Relaxed crystal structures

Nb5Se2 (I4/mmm), relaxed in vdW-DF3-opt2:
{"group": "I4/mmm", "cell": {"a": 3.353, "c": 23.232}, "sites": [["Nb", "2a", 0, 0, 0], ["Nb", "4e", 0, 0, 0.1405], ["Nb", "4e", 0, 0, 0.4311], ["Se", "4e", 0, 0, 0.3077]]}

TiSe2 (P-3m1), relaxed in vdW-DF3-opt2:
{"group": "P-3m1", "cell": {"a": 3.51, "c": 5.976}, "sites": [["Ti", "1a", 0, 0, 0], ["Se", "2d", "1/3", "2/3", 0.2592]]}

PtTe (R-3m), relaxed in vdW-DF3-opt2:
{"group": "R-3m", "cell": {"a": 3.987, "c": 20.076}, "sites": [["Pt", "6c", 0, 0, 0.1302], ["Te", "6c", 0, 0, 0.4013]]}

Ba4O3 (R-3m), relaxed in vdW-DF3-opt2:
{"group": "R-3m", "cell": {"a": 3.917, "c": 40.382}, "sites": [["Ba", "6c", 0, 0, 0.1146], ["Ba", "6c", 0, 0, 0.3714], ["O", "3a", 0, 0, 0], ["O", "6c", 0, 0, 0.2513]]}
